Relaxed crystal structures

Po (Pm-3m), relaxed in r2SCAN+rVV10:
{"group": "Pm-3m", "cell": {"a": 3.316}, "sites": [["Po", "1a", 0, 0, 0]]}

ScPo (P63/mmc), relaxed in r2SCAN+rVV10:
{"group": "P6_3/mmc", "cell": {"a": 4.322, "c": 6.864}, "sites": [["Sc", "2a", 0, 0, 0], ["Po", "2c", "1/3", "2/3", 0.25]]}

Sc2MgPo2Te2 (R-3m), relaxed in r2SCAN+rVV10:
{"group": "R-3m", "cell": {"a": 4.216, "c": 41.444}, "sites": [["Mg", "3a", 0, 0, 0], ["Sc", "6c", 0, 0, 0.4245], ["Te", "6c", 0, 0, 0.1264], ["Po", "6c", 0, 0, 0.2903]]}

Sc2MgPo2Te2 (R-3m), relaxed in PBEsol:
{"group": "R-3m", "cell": {"a": 4.173, "c": 41.129}, "sites": [["Mg", "3a", 0, 0, 0], ["Sc", "6c", 0, 0, 0.4251], ["Te", "6c", 0, 0, 0.1275], ["Po", "6c", 0, 0, 0.2895]]}

LiSc2Po2Te2 (R-3m), relaxed in r2SCAN+rVV10:
{"group": "R-3m", "cell": {"a": 4.111, "c": 41.801}, "sites": [["Li", "3a", 0, 0, 0], ["Sc", "6c", 0, 0, 0.4233], ["Te", "6c", 0, 0, 0.1281], ["Po", "6c", 0, 0, 0.2891]]}

Li3Sc4Po8 (P-3m1), relaxed in r2SCAN+rVV10:
{"group": "P-3m1", "cell": {"a": 4.202, "c": 28.113}, "sites": [["Li", "1a", 0, 0, 0], ["Li", "2c", 0, 0, 0.2558], ["Sc", "2c", 0, 0, 0.127], ["Sc", "2c", 0, 0, 0.382], ["Po", "2d", "1/3", "2/3", 0.0637], ["Po", "2d", "1/3", "2/3", 0.8102], ["Po", "2d", "1/3", "2/3", 0.3174], ["Po", "2d", "1/3", "2/3", 0.5565]]}

Li4Sc5Po6Te4 (P-3m1), relaxed in r2SCAN+rVV10:
{"group": "P-3m1", "cell": {"a": 4.173, "c": 34.877}, "sites": [["Sc", "1a", 0, 0, 0], ["Sc", "2c", 0, 0, 0.2018], ["Sc", "2c", 0, 0, 0.41], ["Li", "2c", 0, 0, 0.0984], ["Li", "2c", 0, 0, 0.3073], ["Te", "2d", "1/3", "2/3", 0.0484], ["Po", "2d", "1/3", "2/3", 0.8496], ["Po", "2d", "1/3", "2/3", 0.2527], ["Po", "2d", "1/3", "2/3", 0.6439], ["Te", "2d", "1/3", "2/3", 0.4546]]}

LiSc2Po2Te2 (P-3m1), relaxed in r2SCAN+rVV10:
{"group": "P-3m1", "cell": {"a": 4.123, "c": 13.792}, "sites": [["Li", "1a", 0, 0, 0], ["Sc", "2c", 0, 0, 0.2685], ["Po", "2d", "1/3", "2/3", 0.1312], ["Te", "2d", "1/3", "2/3", 0.6163]]}

HgPo (Fm-3m), relaxed in PBEsol:
{"group": "Fm-3m", "cell": {"a": 6.163}, "sites": [["Hg", "4a", 0, 0, 0], ["Po", "4b", 0.5, 0.5, 0.5]]}

Li4Lu5Po6Te4 (P-3m1), relaxed in r2SCAN+rVV10:
{"group": "P-3m1", "cell": {"a": 4.273, "c": 35.399}, "sites": [["Lu", "1a", 0, 0, 0], ["Lu", "2c", 0, 0, 0.2017], ["Lu", "2c", 0, 0, 0.4092], ["Li", "2c", 0, 0, 0.0989], ["Li", "2c", 0, 0, 0.3066], ["Te", "2d", "1/3", "2/3", 0.0496], ["Po", "2d", "1/3", "2/3", 0.851], ["Po", "2d", "1/3", "2/3", 0.2538], ["Po", "2d", "1/3", "2/3", 0.6461], ["Te", "2d", "1/3", "2/3", 0.4549]]}

Li4Lu5Po8Te2 (P-3m1), relaxed in r2SCAN+rVV10:
{"group": "P-3m1", "cell": {"a": 4.303, "c": 35.477}, "sites": [["Lu", "1a", 0, 0, 0], ["Lu", "2c", 0, 0, 0.204], ["Lu", "2c", 0, 0, 0.4099], ["Li", "2c", 0, 0, 0.1023], ["Li", "2c", 0, 0, 0.3082], ["Po", "2d", "1/3", "2/3", 0.052], ["Po", "2d", "1/3", "2/3", 0.8484], ["Po", "2d", "1/3", "2/3", 0.2556], ["Po", "2d", "1/3", "2/3", 0.6449], ["Te", "2d", "1/3", "2/3", 0.455]]}

NiPo (P63/mmc), relaxed in r2SCAN+rVV10:
{"group": "P6_3/mmc", "cell": {"a": 4.153, "c": 5.322}, "sites": [["Ni", "2a", 0, 0, 0], ["Po", "2c", "1/3", "2/3", 0.25]]}

Li4Sc5Po6Te4 (C2/m), relaxed in r2SCAN+rVV10:
{"group": "C2/m", "cell": {"a": 7.173, "b": 20.774, "c": 7.031, "beta": 90.25}, "sites": [["Li", "4g", 0, 0.2057, 0], ["Li", "4g", 0, 0.3938, 0], ["Sc", "2c", 0, 0, 0.5], ["Sc", "4h", 0, 0.2001, 0.5], ["Sc", "4h", 0, 0.3994, 0.5], ["Po", "4i", 0.3329, 0, 0.755], ["Po", "8j", 0.1627, 0.0992, 0.245], ["Te", "8j", 0.1668, 0.2996, 0.2575]]}
